Relaxed structures: P4/nmm PbBrF(001) on P42/ncm AuI(001)

5 cells of PbBrF(001) on 5 of AuI(001), with [1-20] along [120]; the film is strained by +2.5% and +2.5% in the plane and −3.8% along its normal. The learned potential PET-MAD placed the film on the substrate, for up to three pairs of terminations. DFT then relaxed up to 6 Å on each side of the interface, with the rest of the substrate held and the rest of the film rigid, and the same atoms of each slab alone.

The interface (30 Au, 30 Br, 30 F, 30 I and 30 Pb atoms), relaxed in r2SCAN+rVV10:
150
Lattice="4.2777 8.5554 0 -8.5554 4.2777 0 0 0 56" pbc="T T F"
I -4.277 2.143 7.265
I 0 2.143 7.265
I -4.277 6.42 7.265
I 0 6.42 7.265
I -4.277 10.698 7.265
Au -5.343 3.21 9.431
Au -1.066 3.21 9.431
Au -7.489 5.349 9.43
Au -3.212 5.349 9.43
Au 1.066 5.349 9.43
Au -5.343 7.488 9.431
Au -1.066 7.488 9.431
Au 3.212 7.488 9.431
Au -3.212 9.627 9.43
Au 1.066 9.627 9.43
I -6.417 4.278 11.591
I -2.139 4.278 11.591
I 2.139 4.278 11.591
I -2.139 8.555 11.591
I 2.139 8.555 11.591
I -4.278 2.139 14.298
I 0 2.139 14.298
I -4.278 6.417 14.298
I 0 6.417 14.298
I -4.278 10.694 14.298
Au -1.069 1.069 16.444
Au -3.208 3.208 16.444
Au 1.069 3.208 16.444
Au -5.347 5.347 16.444
Au -1.069 5.347 16.444
Au -3.208 7.486 16.444
Au 1.069 7.486 16.444
Au -5.347 9.625 16.444
Au -1.069 9.625 16.444
Au -3.208 11.764 16.444
I -6.417 4.278 18.59
I -2.139 4.278 18.59
I 2.139 4.278 18.59
I -2.139 8.555 18.59
I 2.139 8.555 18.59
I -0.031 2.17 21.286
I -4.256 6.388 21.289
I -0.025 6.445 21.334
I 0.032 10.649 21.32
I -4.28 10.693 21.336
Au -5.334 3.209 23.423
Au 1.06 5.332 23.443
Au -7.492 5.354 23.401
Au -5.348 7.471 23.413
Au -1.089 3.205 23.465
Au -3.196 5.348 23.462
Au -1.088 7.505 23.495
Au 3.207 7.487 23.485
Au -3.211 9.615 23.48
Au 1.087 9.603 23.494
I -6.422 4.294 25.545
I -2.144 4.28 25.625
I -6.408 8.521 25.57
I 2.14 8.518 25.66
I -2.15 8.585 25.658
Br -0.819 2.683 28.915
Br -3.424 6.118 28.914
Br -6.859 3.534 29.045
Br 2.582 5.319 29.031
Br 0.008 8.688 28.966
Pb -3.897 3.223 30.147
Pb -0.511 5.783 30.138
Pb 2.917 8.356 30.145
Pb -6.494 6.628 30.154
Pb -3.059 9.191 30.165
F 0.411 1.046 31.544
F -2.573 1.453 31.538
F 0.836 3.993 31.534
F -2.161 4.444 31.526
F -5.129 4.861 31.536
F 1.246 7.023 31.546
F -1.726 7.406 31.538
F -4.724 7.855 31.545
F -1.293 10.43 31.548
F -4.285 10.843 31.568
Pb -0.88 2.746 32.943
Pb -6.872 3.594 32.922
Pb 2.53 5.315 32.92
Pb -3.46 6.165 32.945
Pb -0.029 8.736 32.935
Br -3.866 3.156 34.071
Br -0.444 5.723 34.071
Br -6.433 6.578 34.071
Br 2.978 8.289 34.071
Br -3.011 9.145 34.071
Br -0.872 2.727 36.266
Br -6.861 3.582 36.266
Br 2.55 5.293 36.266
Br -3.439 6.149 36.266
Br -0.017 8.716 36.266
Pb -3.867 3.154 37.404
Pb -0.445 5.721 37.404
Pb -6.434 6.577 37.404
Pb 2.977 8.287 37.404
Pb -3.011 9.143 37.404
F 0.41 1.016 38.8
F -2.583 1.445 38.804
F 0.839 4.011 38.804
F -2.157 4.439 38.8
F -5.15 4.867 38.804
F 1.265 7.005 38.8
F -1.728 7.433 38.804
F -4.723 7.861 38.8
F -1.301 10.427 38.8
F -4.294 10.855 38.804
Pb -0.87 2.735 40.2
Pb -6.859 3.59 40.2
Pb 2.552 5.301 40.2
Pb -3.437 6.157 40.2
Pb -0.015 8.723 40.2
Br -3.866 3.156 41.337
Br -0.444 5.723 41.337
Br -6.433 6.578 41.337
Br 2.978 8.289 41.337
Br -3.011 9.145 41.337
Br -0.872 2.727 43.532
Br -6.861 3.582 43.532
Br 2.55 5.293 43.532
Br -3.439 6.149 43.532
Br -0.017 8.716 43.532
Pb -3.871 3.159 44.684
Pb -0.449 5.725 44.684
Pb -6.437 6.581 44.684
Pb 2.974 8.292 44.684
Pb -3.015 9.147 44.684
F 0.416 1.012 46.084
F -2.583 1.446 46.087
F 0.839 4.013 46.087
F -2.151 4.434 46.084
F -5.15 4.869 46.087
F 1.271 7 46.084
F -1.728 7.435 46.087
F -4.717 7.856 46.084
F -1.295 10.422 46.084
F -4.294 10.857 46.087
Pb -0.894 2.747 47.493
Pb -6.883 3.603 47.493
Pb 2.528 5.314 47.493
Pb -3.461 6.169 47.493
Pb -0.039 8.736 47.493
Br -3.85 3.143 48.709
Br -0.428 5.71 48.709
Br -6.417 6.566 48.709
Br 2.994 8.277 48.709
Br -2.995 9.132 48.709

The strained slab of P4/nmm PbBrF(001) alone (30 Br, 30 F and 30 Pb atoms), relaxed in r2SCAN+rVV10:
90
Lattice="4.2777 8.5554 0 -8.5554 4.2777 0 0 0 33.6" pbc="T T F"
Br -0.832 2.69 6.935
Br -6.82 3.547 6.935
Br 2.591 5.257 6.934
Br -3.398 6.111 6.933
Br 0.026 8.677 6.936
Pb -3.943 3.227 8.142
Pb -0.519 5.795 8.142
Pb -6.509 6.651 8.141
Pb 2.904 8.362 8.142
Pb -3.085 9.217 8.139
F 0.408 1.03 9.536
F -2.573 1.43 9.537
F 0.847 3.998 9.538
F -2.159 4.451 9.535
F -5.141 4.854 9.537
F 1.262 7.018 9.537
F -1.716 7.42 9.537
F -4.724 7.875 9.536
F -1.305 10.44 9.537
F -4.284 10.84 9.537
Pb -0.894 2.75 10.932
Pb -6.882 3.606 10.932
Pb 2.528 5.317 10.932
Pb -3.459 6.172 10.932
Pb -0.037 8.74 10.932
Br -3.867 3.155 12.08
Br -0.445 5.722 12.08
Br -6.434 6.577 12.08
Br 2.977 8.288 12.08
Br -3.012 9.144 12.08
Br -0.874 2.726 14.275
Br -6.862 3.581 14.275
Br 2.549 5.292 14.275
Br -3.44 6.148 14.275
Br -0.018 8.714 14.275
Pb -3.868 3.153 15.413
Pb -0.446 5.72 15.413
Pb -6.435 6.575 15.413
Pb 2.976 8.286 15.413
Pb -3.013 9.142 15.413
F 0.408 1.015 16.808
F -2.584 1.444 16.813
F 0.838 4.01 16.813
F -2.158 4.437 16.808
F -5.151 4.866 16.813
F 1.264 7.004 16.808
F -1.729 7.432 16.813
F -4.725 7.86 16.808
F -1.303 10.426 16.808
F -4.295 10.854 16.813
Pb -0.872 2.733 18.209
Pb -6.86 3.589 18.209
Pb 2.551 5.3 18.209
Pb -3.438 6.156 18.209
Pb -0.016 8.722 18.209
Br -3.867 3.155 19.346
Br -0.445 5.722 19.346
Br -6.434 6.577 19.346
Br 2.977 8.288 19.346
Br -3.012 9.144 19.346
Br -0.874 2.726 21.541
Br -6.862 3.581 21.541
Br 2.549 5.292 21.541
Br -3.44 6.148 21.541
Br -0.018 8.714 21.541
Pb -3.872 3.157 22.693
Pb -0.45 5.724 22.693
Pb -6.439 6.58 22.693
Pb 2.972 8.291 22.693
Pb -3.017 9.146 22.693
F 0.415 1.01 24.093
F -2.584 1.445 24.096
F 0.838 4.012 24.096
F -2.152 4.433 24.093
F -5.151 4.867 24.096
F 1.27 6.999 24.093
F -1.729 7.434 24.096
F -4.719 7.855 24.093
F -1.296 10.421 24.093
F -4.295 10.856 24.096
Pb -0.895 2.746 25.502
Pb -6.884 3.601 25.502
Pb 2.527 5.312 25.502
Pb -3.462 6.168 25.502
Pb -0.04 8.735 25.502
Br -3.851 3.142 26.718
Br -0.429 5.709 26.718
Br -6.418 6.565 26.718
Br 2.993 8.276 26.718
Br -2.996 9.131 26.718
